Relaxed structures: Pm-3m TbZn(100) on Pnnm Zr2Se(010)

11 cells of TbZn(100) on 3 of Zr2Se(010), with [031] along [001]; the film is strained by +3.0% and −3.5% in the plane and +0.5% along its normal. The learned potential PET-MAD placed the film on the substrate, for up to three pairs of terminations. DFT then relaxed up to 6 Å on each side of the interface, with the rest of the substrate held and the rest of the film rigid, and the same atoms of each slab alone.

The interface (36 Se, 44 Tb, 44 Zn and 72 Zr atoms), relaxed in r2SCAN+rVV10:
196
Lattice="-10.8539 0 0 -3.618 -12.6612 0 0 0 43.2" pbc="T T F"
Se -10.859 -2.31 7.35
Se -7.241 -2.31 7.35
Se -3.623 -2.31 7.35
Zr -10.852 -12.373 8.156
Zr -7.234 -12.373 8.156
Zr -3.616 -12.373 8.156
Se -10.852 -9.516 8.373
Se -7.234 -9.516 8.373
Se -3.616 -9.516 8.373
Zr -12.667 -7.406 8.471
Zr -9.049 -7.406 8.471
Zr -5.431 -7.406 8.471
Zr -10.855 -4.774 8.524
Zr -7.237 -4.774 8.524
Zr -3.619 -4.774 8.524
Zr -9.047 -1.906 9.378
Zr -5.429 -1.906 9.378
Zr -1.811 -1.906 9.378
Zr -12.66 -10.776 10.069
Zr -9.042 -10.776 10.069
Zr -5.424 -10.776 10.069
Zr -10.854 -7.918 10.875
Zr -7.236 -7.918 10.875
Zr -3.618 -7.918 10.875
Zr -9.043 -5.312 10.925
Zr -5.425 -5.312 10.925
Zr -1.807 -5.312 10.925
Se -10.854 -3.255 10.98
Se -7.236 -3.255 10.98
Se -3.618 -3.255 10.98
Zr -10.857 -0.419 11.465
Zr -7.239 -0.419 11.465
Zr -3.621 -0.419 11.465
Se -10.852 -10.355 12.108
Se -7.234 -10.355 12.108
Se -3.616 -10.355 12.108
Zr -9.045 -2.54 12.907
Zr -5.427 -2.54 12.907
Zr -1.809 -2.54 12.907
Se -12.663 -7.331 12.964
Se -9.045 -7.331 12.964
Se -5.427 -7.331 12.964
Zr -10.854 -5.343 13.59
Zr -7.236 -5.343 13.59
Zr -3.618 -5.343 13.59
Zr -12.663 -11.673 13.695
Zr -9.045 -11.673 13.695
Zr -5.427 -11.673 13.695
Se -10.854 -1 14.321
Se -7.236 -1 14.321
Se -3.618 -1 14.321
Zr -10.854 -8.87 14.377
Zr -7.236 -8.87 14.377
Zr -3.618 -8.87 14.377
Se -9.045 -4.016 15.204
Se -5.427 -4.016 15.204
Se -1.809 -4.016 15.204
Zr -12.663 -6.744 15.851
Zr -9.045 -6.744 15.851
Zr -5.427 -6.744 15.851
Zr -10.854 -11.602 16.326
Zr -7.236 -11.602 16.326
Zr -3.618 -11.602 16.326
Se -12.663 -9.546 16.333
Se -9.045 -9.546 16.333
Se -5.427 -9.546 16.333
Zr -9.045 -1.552 16.387
Zr -5.427 -1.552 16.387
Zr -1.809 -1.552 16.387
Zr -3.616 -4.453 17.241
Zr -10.838 -4.441 17.258
Zr -7.256 -4.437 17.255
Zr -3.62 -8.252 17.99
Zr -10.838 -8.225 17.965
Zr -7.231 -8.238 17.978
Zr -12.663 -11.151 18.744
Zr -9.035 -11.167 18.74
Zr -5.423 -11.177 18.745
Zr -10.835 -1.114 18.847
Zr -3.611 -1.135 18.838
Se -5.439 -3.156 18.921
Se -1.795 -3.145 18.921
Zr -7.233 -1.118 18.858
Se -9.05 -3.146 19.016
Zr -5.478 -5.99 19.32
Zr -1.771 -5.975 19.345
Zr -9.023 -5.945 19.414
Se -5.452 -8.765 20.013
Se -12.612 -8.706 19.979
Se -9.035 -8.71 19.96
Se -10.861 -11.734 20.722
Se -7.21 -11.821 20.757
Se -3.598 -11.743 20.772
Zr -3.621 -3.984 20.789
Zr -10.944 -3.845 20.985
Zr -7.196 -3.781 20.982
Zr -5.386 -1.077 21.433
Zr -1.665 -1.145 21.416
Zr -3.607 -7.488 21.546
Zr -9.003 -1.039 21.465
Zr -10.772 -7.436 21.618
Zr -7.259 -7.558 21.703
Zr -9.061 -10.304 22.1
Zr -5.477 -10.388 22.226
Zr -12.71 -10.188 22.2
Se -5.474 -5.638 22.187
Se -1.818 -5.585 22.273
Se -9.009 -5.374 22.299
Zn -5.122 -3.32 23.038
Zn -2.542 -3.091 23.221
Zn -9.808 -2.728 23.425
Zn -7.091 -1.901 23.438
Zn -11.038 -11.989 23.461
Zn -14.344 -12.394 23.578
Zn -3.141 -0.451 23.643
Zn -12.51 -7.935 23.897
Zn -4.14 -8.74 23.954
Zn -8.845 -7.238 23.979
Zn -7.522 -9.818 24.126
Tb -3.656 -5.756 24.619
Tb -11.01 -5.284 24.776
Tb -7.506 -4.402 24.89
Tb -10.28 -9.213 25.166
Tb -8.944 -12.263 25.326
Tb -1.028 -1.885 25.346
Tb -6.422 -7.662 25.442
Tb -5.484 -11.161 25.5
Tb -13.199 -10.297 25.517
Tb -8.723 -0.881 25.515
Tb -4.315 -2.739 25.612
Zn -12.338 -7.395 26.613
Zn -8.974 -6.621 26.739
Zn -7.843 -9.913 26.947
Zn -4.22 -8.606 26.941
Zn -5.438 -5.303 27.026
Zn -2.164 -4.409 26.984
Zn -9.745 -3.335 26.956
Zn -6.622 -2.077 27.133
Zn -11.041 -11.254 27.234
Zn -3.096 -0.646 27.191
Zn -3.565 -12.393 27.282
Tb -8.943 -12.317 28.857
Tb -5.654 -11.166 28.857
Tb -13.219 -10.015 28.857
Tb -9.93 -8.864 28.857
Tb -6.641 -7.713 28.857
Tb -3.352 -6.562 28.857
Tb -10.917 -5.411 28.857
Tb -7.628 -4.26 28.857
Tb -4.338 -3.109 28.857
Tb -1.05 -1.958 28.857
Tb -8.614 -0.807 28.857
Zn -14.37 -12.317 30.639
Zn -11.081 -11.166 30.639
Zn -7.792 -10.015 30.639
Zn -4.503 -8.864 30.639
Zn -12.068 -7.713 30.639
Zn -8.779 -6.562 30.639
Zn -5.49 -5.411 30.639
Zn -2.201 -4.26 30.639
Zn -9.765 -3.109 30.639
Zn -6.476 -1.958 30.639
Zn -3.187 -0.807 30.639
Tb -8.943 -12.316 32.41
Tb -5.654 -11.164 32.41
Tb -13.219 -10.013 32.41
Tb -9.93 -8.862 32.41
Tb -6.641 -7.711 32.41
Tb -3.352 -6.56 32.41
Tb -10.917 -5.409 32.41
Tb -7.627 -4.258 32.41
Tb -4.338 -3.107 32.41
Tb -1.049 -1.956 32.41
Tb -8.614 -0.805 32.41
Zn -14.371 -12.318 34.256
Zn -11.082 -11.167 34.256
Zn -7.793 -10.017 34.256
Zn -4.504 -8.866 34.256
Zn -12.069 -7.714 34.256
Zn -8.78 -6.563 34.256
Zn -5.491 -5.412 34.256
Zn -2.202 -4.261 34.256
Zn -9.767 -3.11 34.256
Zn -6.477 -1.959 34.256
Zn -3.188 -0.808 34.256
Tb -8.945 -12.324 35.907
Tb -5.656 -11.173 35.907
Tb -13.221 -10.022 35.907
Tb -9.932 -8.871 35.907
Tb -6.643 -7.72 35.907
Tb -3.354 -6.569 35.907
Tb -10.919 -5.418 35.907
Tb -7.63 -4.267 35.907
Tb -4.341 -3.116 35.907
Tb -1.052 -1.965 35.907
Tb -8.617 -0.814 35.907

The strained slab of Pm-3m TbZn(100) alone (44 Tb and 44 Zn atoms), relaxed in r2SCAN+rVV10:
88
Lattice="-10.8539 0 0 -3.618 -12.6612 0 0 0 25.6" pbc="T T F"
Zn -14.352 -12.338 6.586
Zn -11.045 -11.164 6.586
Zn -7.775 -9.997 6.589
Zn -4.487 -8.84 6.584
Zn -12.034 -7.701 6.586
Zn -8.762 -6.581 6.585
Zn -5.456 -5.42 6.586
Zn -2.179 -4.251 6.588
Zn -9.749 -3.082 6.586
Zn -6.453 -1.94 6.585
Zn -3.158 -0.81 6.587
Tb -8.915 -12.312 8.291
Tb -5.63 -11.159 8.284
Tb -13.197 -10.011 8.281
Tb -9.91 -8.862 8.294
Tb -6.618 -7.706 8.293
Tb -3.324 -6.558 8.291
Tb -10.89 -5.403 8.288
Tb -7.605 -4.257 8.279
Tb -4.319 -3.105 8.289
Tb -1.029 -1.955 8.296
Tb -8.588 -0.799 8.29
Zn -14.346 -12.306 10.1
Zn -11.06 -11.16 10.101
Zn -7.765 -10.01 10.102
Zn -4.478 -8.863 10.1
Zn -12.043 -7.706 10.102
Zn -8.755 -6.552 10.102
Zn -5.466 -5.4 10.1
Zn -2.179 -4.257 10.102
Zn -9.734 -3.101 10.101
Zn -6.457 -1.958 10.1
Zn -3.162 -0.798 10.103
Tb -8.919 -12.31 11.884
Tb -5.63 -11.159 11.884
Tb -13.195 -10.008 11.884
Tb -9.906 -8.857 11.884
Tb -6.617 -7.706 11.884
Tb -3.328 -6.555 11.884
Tb -10.893 -5.404 11.884
Tb -7.604 -4.253 11.884
Tb -4.314 -3.102 11.884
Tb -1.026 -1.951 11.884
Tb -8.59 -0.8 11.884
Zn -14.346 -12.31 13.665
Zn -11.057 -11.159 13.665
Zn -7.768 -10.008 13.665
Zn -4.479 -8.857 13.665
Zn -12.044 -7.706 13.665
Zn -8.755 -6.555 13.665
Zn -5.466 -5.404 13.665
Zn -2.177 -4.253 13.665
Zn -9.742 -3.102 13.665
Zn -6.452 -1.951 13.665
Zn -3.163 -0.8 13.665
Tb -8.919 -12.309 15.437
Tb -5.63 -11.158 15.437
Tb -13.195 -10.007 15.437
Tb -9.906 -8.856 15.437
Tb -6.617 -7.705 15.437
Tb -3.328 -6.554 15.437
Tb -10.893 -5.403 15.437
Tb -7.603 -4.252 15.437
Tb -4.314 -3.101 15.437
Tb -1.025 -1.95 15.437
Tb -8.59 -0.799 15.437
Zn -14.347 -12.312 17.282
Zn -11.058 -11.161 17.282
Zn -7.769 -10.01 17.282
Zn -4.48 -8.859 17.282
Zn -12.045 -7.708 17.282
Zn -8.756 -6.557 17.282
Zn -5.467 -5.406 17.282
Zn -2.178 -4.255 17.282
Zn -9.743 -3.104 17.282
Zn -6.453 -1.953 17.282
Zn -3.164 -0.802 17.282
Tb -8.921 -12.317 18.934
Tb -5.632 -11.166 18.934
Tb -13.197 -10.015 18.934
Tb -9.908 -8.864 18.934
Tb -6.619 -7.713 18.934
Tb -3.33 -6.562 18.934
Tb -10.895 -5.411 18.934
Tb -7.606 -4.26 18.934
Tb -4.317 -3.109 18.934
Tb -1.028 -1.958 18.934
Tb -8.592 -0.807 18.934

The interface (36 Se, 44 Tb, 44 Zn and 72 Zr atoms), relaxed in r2SCAN+rVV10:
196
Lattice="-10.8539 0 0 -3.618 -12.6612 0 0 0 43.2" pbc="T T F"
Se -10.859 -2.31 6.973
Se -7.241 -2.31 6.973
Se -3.623 -2.31 6.973
Zr -10.852 -12.373 7.779
Zr -7.234 -12.373 7.779
Zr -3.616 -12.373 7.779
Se -10.852 -9.516 7.996
Se -7.234 -9.516 7.996
Se -3.616 -9.516 7.996
Zr -12.667 -7.406 8.094
Zr -9.049 -7.406 8.094
Zr -5.431 -7.406 8.094
Zr -10.855 -4.774 8.147
Zr -7.237 -4.774 8.147
Zr -3.619 -4.774 8.147
Zr -9.047 -1.906 9.001
Zr -5.429 -1.906 9.001
Zr -1.811 -1.906 9.001
Zr -12.66 -10.776 9.691
Zr -9.042 -10.776 9.691
Zr -5.424 -10.776 9.691
Zr -10.854 -7.918 10.498
Zr -7.236 -7.918 10.498
Zr -3.618 -7.918 10.498
Zr -9.043 -5.312 10.547
Zr -5.425 -5.312 10.547
Zr -1.807 -5.312 10.547
Se -10.854 -3.255 10.603
Se -7.236 -3.255 10.603
Se -3.618 -3.255 10.603
Zr -10.857 -0.419 11.088
Zr -7.239 -0.419 11.088
Zr -3.621 -0.419 11.088
Se -10.852 -10.355 11.731
Se -7.234 -10.355 11.731
Se -3.616 -10.355 11.731
Zr -9.045 -2.54 12.53
Zr -5.427 -2.54 12.53
Zr -1.809 -2.54 12.53
Se -12.663 -7.331 12.587
Se -9.045 -7.331 12.587
Se -5.427 -7.331 12.587
Zr -10.854 -5.343 13.213
Zr -7.236 -5.343 13.213
Zr -3.618 -5.343 13.213
Zr -12.663 -11.673 13.318
Zr -9.045 -11.673 13.318
Zr -5.427 -11.673 13.318
Se -10.854 -1 13.944
Se -7.236 -1 13.944
Se -3.618 -1 13.944
Zr -10.854 -8.87 14
Zr -7.236 -8.87 14
Zr -3.618 -8.87 14
Se -9.045 -4.016 14.827
Se -5.427 -4.016 14.827
Se -1.809 -4.016 14.827
Zr -12.663 -6.744 15.474
Zr -9.045 -6.744 15.474
Zr -5.427 -6.744 15.474
Zr -10.854 -11.602 15.949
Zr -7.236 -11.602 15.949
Zr -3.618 -11.602 15.949
Se -12.663 -9.546 15.956
Se -9.045 -9.546 15.956
Se -5.427 -9.546 15.956
Zr -9.045 -1.552 16.009
Zr -5.427 -1.552 16.009
Zr -1.809 -1.552 16.009
Zr -10.848 -4.413 16.866
Zr -7.239 -4.423 16.855
Zr -3.62 -4.428 16.852
Zr -10.855 -8.253 17.587
Zr -7.231 -8.249 17.606
Zr -3.597 -8.245 17.582
Zr -12.654 -11.187 18.422
Zr -9.046 -11.165 18.427
Zr -5.437 -11.166 18.416
Se -9.049 -3.119 18.545
Se -5.428 -3.133 18.521
Se -1.822 -3.121 18.541
Zr -10.865 -1.103 18.46
Zr -7.22 -1.098 18.469
Zr -3.64 -1.071 18.473
Zr -9.058 -5.956 18.93
Zr -5.4 -5.966 18.938
Zr -1.794 -5.976 18.903
Se -12.646 -8.729 19.599
Se -9.071 -8.713 19.604
Se -5.35 -8.73 19.575
Se -10.817 -11.863 20.544
Se -3.625 -11.889 20.504
Zr -10.845 -3.796 20.517
Zr -7.237 -3.844 20.457
Zr -3.65 -3.816 20.494
Se -7.248 -11.7 20.566
Zr -1.897 -1.163 20.935
Zr -7.179 -7.4 21.002
Zr -8.968 -1.262 20.988
Zr -5.334 -1.184 21.067
Zr -10.86 -7.455 21.271
Zr -3.581 -7.517 21.299
Se -1.827 -5.453 21.608
Zr -12.71 -10.348 21.77
Se -8.993 -5.539 21.775
Se -5.434 -5.462 21.777
Zr -9.219 -10.118 21.943
Zr -5.345 -10.132 21.873
Tb -10.752 -0.239 23.526
Tb -10.848 -12.536 23.633
Tb -7.216 -12.143 23.61
Tb -2.375 -2.61 23.577
Tb -9.355 -3.554 23.741
Tb -5.836 -3.171 23.656
Tb -8.449 -7.524 23.952
Tb -11.354 -8.986 24.211
Tb -3.7 -9.537 24.252
Tb -5.167 -6.764 24.253
Tb -1.714 -5.784 24.281
Zn -6.479 -9.573 25.092
Zn -9.031 -10.369 25.163
Zn -7.254 -5.247 25.59
Zn -5.06 -0.978 25.627
Zn -12.77 -11.335 25.689
Zn -3.862 -4.295 25.702
Zn -7.989 -1.864 25.732
Zn -5.169 -12.097 25.756
Zn -11.444 -3.318 25.759
Zn -10.328 -6.462 25.925
Zn -2.799 -7.65 26.155
Tb -2.711 -1.912 27.323
Tb -10.553 -12.273 27.438
Tb -8.178 -7.864 27.373
Tb -10.269 -0.862 27.354
Tb -7.367 -11.235 27.495
Tb -4.041 -10.031 27.507
Tb -11.466 -8.896 27.494
Tb -5.069 -6.536 27.534
Tb -9.241 -4.256 27.501
Tb -5.985 -3.11 27.477
Tb -1.722 -5.339 27.63
Zn -5.157 -12.323 29.235
Zn -12.721 -11.172 29.235
Zn -9.432 -10.021 29.235
Zn -6.143 -8.87 29.235
Zn -2.854 -7.719 29.235
Zn -10.419 -6.568 29.235
Zn -7.13 -5.417 29.235
Zn -3.841 -4.266 29.235
Zn -11.406 -3.115 29.235
Zn -8.117 -1.964 29.235
Zn -4.828 -0.813 29.235
Tb -10.584 -12.323 31.017
Tb -7.295 -11.172 31.017
Tb -4.005 -10.021 31.017
Tb -11.57 -8.87 31.017
Tb -8.281 -7.719 31.017
Tb -4.992 -6.568 31.017
Tb -1.703 -5.417 31.017
Tb -9.268 -4.266 31.017
Tb -5.979 -3.115 31.017
Tb -2.69 -1.964 31.017
Tb -10.255 -0.813 31.017
Zn -5.154 -12.32 32.793
Zn -12.719 -11.169 32.793
Zn -9.43 -10.018 32.793
Zn -6.14 -8.867 32.793
Zn -2.851 -7.716 32.793
Zn -10.416 -6.565 32.793
Zn -7.127 -5.414 32.793
Zn -3.838 -4.263 32.793
Zn -11.403 -3.112 32.793
Zn -8.114 -1.961 32.793
Zn -4.825 -0.81 32.793
Tb -10.586 -12.329 34.592
Tb -7.297 -11.178 34.592
Tb -4.008 -10.027 34.592
Tb -11.572 -8.876 34.592
Tb -8.283 -7.725 34.592
Tb -4.994 -6.574 34.592
Tb -1.705 -5.423 34.592
Tb -9.27 -4.272 34.592
Tb -5.981 -3.121 34.592
Tb -2.692 -1.97 34.592
Tb -10.257 -0.819 34.592
Zn -5.157 -12.328 36.221
Zn -12.722 -11.177 36.221
Zn -9.432 -10.026 36.221
Zn -6.143 -8.875 36.221
Zn -2.854 -7.724 36.221
Zn -10.419 -6.573 36.221
Zn -7.13 -5.422 36.221
Zn -3.841 -4.271 36.221
Zn -11.406 -3.12 36.221
Zn -8.117 -1.969 36.221
Zn -4.828 -0.818 36.221

The strained slab of Pm-3m TbZn(100) alone (44 Tb and 44 Zn atoms), relaxed in r2SCAN+rVV10:
88
Lattice="-10.8539 0 0 -3.618 -12.6612 0 0 0 25.6" pbc="T T F"
Tb -10.584 -12.33 6.738
Tb -7.295 -11.178 6.737
Tb -4.005 -10.029 6.738
Tb -11.57 -8.877 6.738
Tb -8.282 -7.726 6.739
Tb -4.992 -6.576 6.738
Tb -1.703 -5.425 6.737
Tb -9.269 -4.273 6.737
Tb -5.979 -3.123 6.737
Tb -2.689 -1.971 6.737
Tb -10.255 -0.82 6.739
Zn -5.157 -12.329 8.369
Zn -12.721 -11.179 8.37
Zn -9.433 -10.028 8.369
Zn -6.143 -8.876 8.368
Zn -2.854 -7.726 8.368
Zn -10.419 -6.574 8.37
Zn -7.13 -5.423 8.368
Zn -3.84 -4.272 8.367
Zn -11.406 -3.123 8.369
Zn -8.116 -1.971 8.368
Zn -4.827 -0.819 8.367
Tb -10.583 -12.33 10.181
Tb -7.294 -11.179 10.181
Tb -4.005 -10.027 10.181
Tb -11.57 -8.876 10.181
Tb -8.28 -7.727 10.181
Tb -4.992 -6.573 10.181
Tb -1.703 -5.424 10.181
Tb -9.268 -4.273 10.181
Tb -5.978 -3.121 10.181
Tb -2.69 -1.971 10.181
Tb -10.254 -0.82 10.181
Zn -5.157 -12.329 11.946
Zn -12.721 -11.178 11.946
Zn -9.432 -10.027 11.946
Zn -6.143 -8.876 11.946
Zn -2.854 -7.725 11.946
Zn -10.419 -6.574 11.946
Zn -7.13 -5.423 11.946
Zn -3.841 -4.272 11.946
Zn -11.406 -3.121 11.946
Zn -8.117 -1.97 11.946
Zn -4.828 -0.819 11.946
Tb -10.584 -12.329 13.728
Tb -7.295 -11.178 13.728
Tb -4.005 -10.027 13.728
Tb -11.57 -8.876 13.728
Tb -8.281 -7.725 13.728
Tb -4.992 -6.574 13.728
Tb -1.703 -5.423 13.728
Tb -9.268 -4.272 13.728
Tb -5.979 -3.121 13.728
Tb -2.69 -1.97 13.728
Tb -10.255 -0.819 13.728
Zn -5.154 -12.326 15.504
Zn -12.719 -11.175 15.504
Zn -9.43 -10.024 15.504
Zn -6.14 -8.873 15.504
Zn -2.851 -7.722 15.504
Zn -10.416 -6.571 15.504
Zn -7.127 -5.42 15.504
Zn -3.838 -4.269 15.504
Zn -11.403 -3.118 15.504
Zn -8.114 -1.967 15.504
Zn -4.825 -0.816 15.504
Tb -10.586 -12.335 17.303
Tb -7.297 -11.184 17.303
Tb -4.008 -10.033 17.303
Tb -11.572 -8.882 17.303
Tb -8.283 -7.731 17.303
Tb -4.994 -6.58 17.303
Tb -1.705 -5.429 17.303
Tb -9.27 -4.278 17.303
Tb -5.981 -3.127 17.303
Tb -2.692 -1.976 17.303
Tb -10.257 -0.825 17.303
Zn -5.157 -12.335 18.933
Zn -12.722 -11.184 18.933
Zn -9.432 -10.032 18.933
Zn -6.143 -8.882 18.933
Zn -2.854 -7.73 18.933
Zn -10.419 -6.58 18.933
Zn -7.13 -5.428 18.933
Zn -3.841 -4.277 18.933
Zn -11.406 -3.126 18.933
Zn -8.117 -1.975 18.933
Zn -4.828 -0.824 18.933

The interface (36 Se, 44 Tb, 44 Zn and 72 Zr atoms), relaxed in r2SCAN+rVV10:
196
Lattice="-10.8539 0 0 -3.618 -12.6612 0 0 0 43.2" pbc="T T F"
Se -12.663 -7.13 7.186
Se -9.045 -7.13 7.186
Se -5.427 -7.13 7.186
Zr -9.045 -2.557 7.359
Zr -5.427 -2.557 7.359
Zr -1.809 -2.557 7.359
Zr -10.853 -5.189 7.904
Zr -7.235 -5.189 7.904
Zr -3.617 -5.189 7.904
Zr -12.663 -11.351 8.264
Zr -9.045 -11.351 8.264
Zr -5.427 -11.351 8.264
Se -10.855 -0.778 8.43
Se -7.237 -0.778 8.43
Se -3.619 -0.778 8.43
Zr -10.855 -8.716 8.545
Zr -7.237 -8.716 8.545
Zr -3.619 -8.716 8.545
Se -9.045 -3.965 9.521
Se -5.427 -3.965 9.521
Se -1.809 -3.965 9.521
Zr -12.661 -6.696 10.09
Zr -9.043 -6.696 10.09
Zr -5.425 -6.696 10.09
Se -12.663 -9.516 10.457
Se -9.045 -9.516 10.457
Se -5.427 -9.516 10.457
Zr -10.854 -11.546 10.607
Zr -7.236 -11.546 10.607
Zr -3.618 -11.546 10.607
Zr -9.045 -1.498 10.595
Zr -5.427 -1.498 10.595
Zr -1.809 -1.498 10.595
Zr -10.855 -4.459 11.494
Zr -7.237 -4.459 11.494
Zr -3.619 -4.459 11.494
Zr -10.854 -8.221 12.188
Zr -7.236 -8.221 12.188
Zr -3.618 -8.221 12.188
Zr -12.663 -11.109 13.026
Zr -9.045 -11.109 13.026
Zr -5.427 -11.109 13.026
Se -9.045 -3.115 13.08
Se -5.427 -3.115 13.08
Se -1.809 -3.115 13.08
Zr -10.854 -1.059 13.087
Zr -7.236 -1.059 13.087
Zr -3.618 -1.059 13.087
Zr -9.045 -5.917 13.562
Zr -5.427 -5.917 13.562
Zr -1.809 -5.917 13.562
Se -12.663 -8.645 14.209
Se -9.045 -8.645 14.209
Se -5.427 -8.645 14.209
Zr -10.854 -3.791 15.036
Zr -7.236 -3.791 15.036
Zr -3.618 -3.791 15.036
Se -10.854 -11.661 15.092
Se -7.236 -11.661 15.092
Se -3.618 -11.661 15.092
Zr -9.045 -0.988 15.718
Zr -5.427 -0.988 15.718
Zr -1.809 -0.988 15.718
Zr -10.854 -7.318 15.823
Zr -7.236 -7.318 15.823
Zr -3.618 -7.318 15.823
Se -9.045 -5.33 16.449
Se -5.427 -5.33 16.449
Se -1.809 -5.33 16.449
Zr -12.663 -10.121 16.505
Zr -9.045 -10.121 16.505
Zr -5.427 -10.121 16.505
Se -10.825 -2.3 17.326
Se -7.224 -2.33 17.337
Se -3.591 -2.314 17.316
Zr -10.841 -12.246 17.984
Zr -7.239 -12.226 17.966
Zr -3.628 -12.218 17.979
Se -10.867 -9.416 18.435
Se -3.632 -9.391 18.385
Se -7.256 -9.349 18.376
Zr -12.644 -7.369 18.417
Zr -9.089 -7.34 18.477
Zr -5.434 -7.338 18.461
Zr -10.86 -4.753 18.504
Zr -3.603 -4.779 18.517
Zr -7.232 -4.781 18.565
Zr -5.379 -1.976 19.331
Zr -1.769 -1.903 19.329
Zr -9.014 -1.879 19.357
Zr -12.72 -10.678 20.064
Zr -9.028 -10.653 20.066
Zr -5.513 -10.611 20.067
Zr -7.368 -7.765 20.825
Zr -3.533 -7.751 20.759
Zr -11.027 -7.806 20.954
Zr -9.125 -5.271 21.023
Zr -1.772 -5.22 21.047
Se -3.527 -3.168 21.008
Zr -5.297 -5.398 21.139
Se -10.782 -3.074 21.068
Se -7.128 -3.256 21.154
Zr -7.081 -0.36 21.213
Zr -3.499 -0.355 21.375
Zr -0.091 -0.229 21.399
Se -10.828 -10.395 22.049
Se -3.8 -10.121 22.06
Se -7.358 -10.284 22.201
Tb -8.825 -2.022 23.194
Tb -1.567 -2.481 23.311
Tb -4.977 -2.857 23.398
Tb -5.821 -8.123 23.502
Tb -9.322 -8.627 23.705
Tb -2.942 -6.694 23.738
Tb -7.436 -5.149 23.781
Tb -9.096 -12.18 23.852
Tb -5.498 -11.6 23.904
Tb -10.717 -5.549 23.899
Tb -12.797 -10.8 23.958
Zn -10.662 -0.588 25.006
Zn -3.195 -1.139 25.346
Zn -5.079 -5.437 25.356
Zn -2.341 -4.401 25.428
Zn -11.831 -8.18 25.51
Zn -6.649 -2.173 25.509
Zn -4.093 -9.081 25.586
Zn -9.664 -3.23 25.588
Zn -7.715 -10.22 25.756
Zn -8.606 -6.838 25.787
Zn -10.748 -11.054 25.903
Tb -5.445 -11.428 27.231
Tb -6.354 -7.881 27.174
Tb -4.293 -3.271 27.222
Tb -0.992 -2.188 27.187
Tb -8.543 -0.849 27.217
Tb -8.742 -12.588 27.316
Tb -3.162 -6.709 27.287
Tb -10.834 -5.626 27.259
Tb -7.506 -4.423 27.251
Tb -13.102 -10.184 27.41
Tb -9.743 -8.99 27.454
Zn -14.223 -12.493 29.046
Zn -10.934 -11.342 29.046
Zn -7.645 -10.191 29.046
Zn -4.356 -9.04 29.046
Zn -11.92 -7.889 29.046
Zn -8.631 -6.738 29.046
Zn -5.342 -5.587 29.046
Zn -2.053 -4.436 29.046
Zn -9.618 -3.285 29.046
Zn -6.329 -2.134 29.046
Zn -3.04 -0.983 29.046
Tb -8.796 -12.493 30.827
Tb -5.507 -11.342 30.827
Tb -13.072 -10.191 30.827
Tb -9.783 -9.04 30.827
Tb -6.493 -7.889 30.827
Tb -3.204 -6.738 30.827
Tb -10.769 -5.587 30.827
Tb -7.48 -4.436 30.827
Tb -4.191 -3.285 30.827
Tb -0.902 -2.134 30.827
Tb -8.467 -0.983 30.827
Zn -14.22 -12.49 32.603
Zn -10.931 -11.339 32.603
Zn -7.642 -10.188 32.603
Zn -4.353 -9.037 32.603
Zn -11.918 -7.886 32.603
Zn -8.628 -6.735 32.603
Zn -5.339 -5.584 32.603
Zn -2.05 -4.433 32.603
Zn -9.615 -3.282 32.603
Zn -6.326 -2.131 32.603
Zn -3.037 -0.98 32.603
Tb -8.798 -12.499 34.402
Tb -5.509 -11.348 34.402
Tb -13.074 -10.197 34.402
Tb -9.785 -9.046 34.402
Tb -6.496 -7.895 34.402
Tb -3.207 -6.744 34.402
Tb -10.771 -5.593 34.402
Tb -7.482 -4.442 34.402
Tb -4.193 -3.291 34.402
Tb -0.904 -2.14 34.402
Tb -8.469 -0.989 34.402
Zn -14.223 -12.498 36.032
Zn -10.934 -11.348 36.032
Zn -7.645 -10.196 36.032
Zn -4.356 -9.045 36.032
Zn -11.921 -7.894 36.032
Zn -8.631 -6.743 36.032
Zn -5.342 -5.592 36.032
Zn -2.053 -4.441 36.032
Zn -9.618 -3.29 36.032
Zn -6.329 -2.139 36.032
Zn -3.04 -0.988 36.032
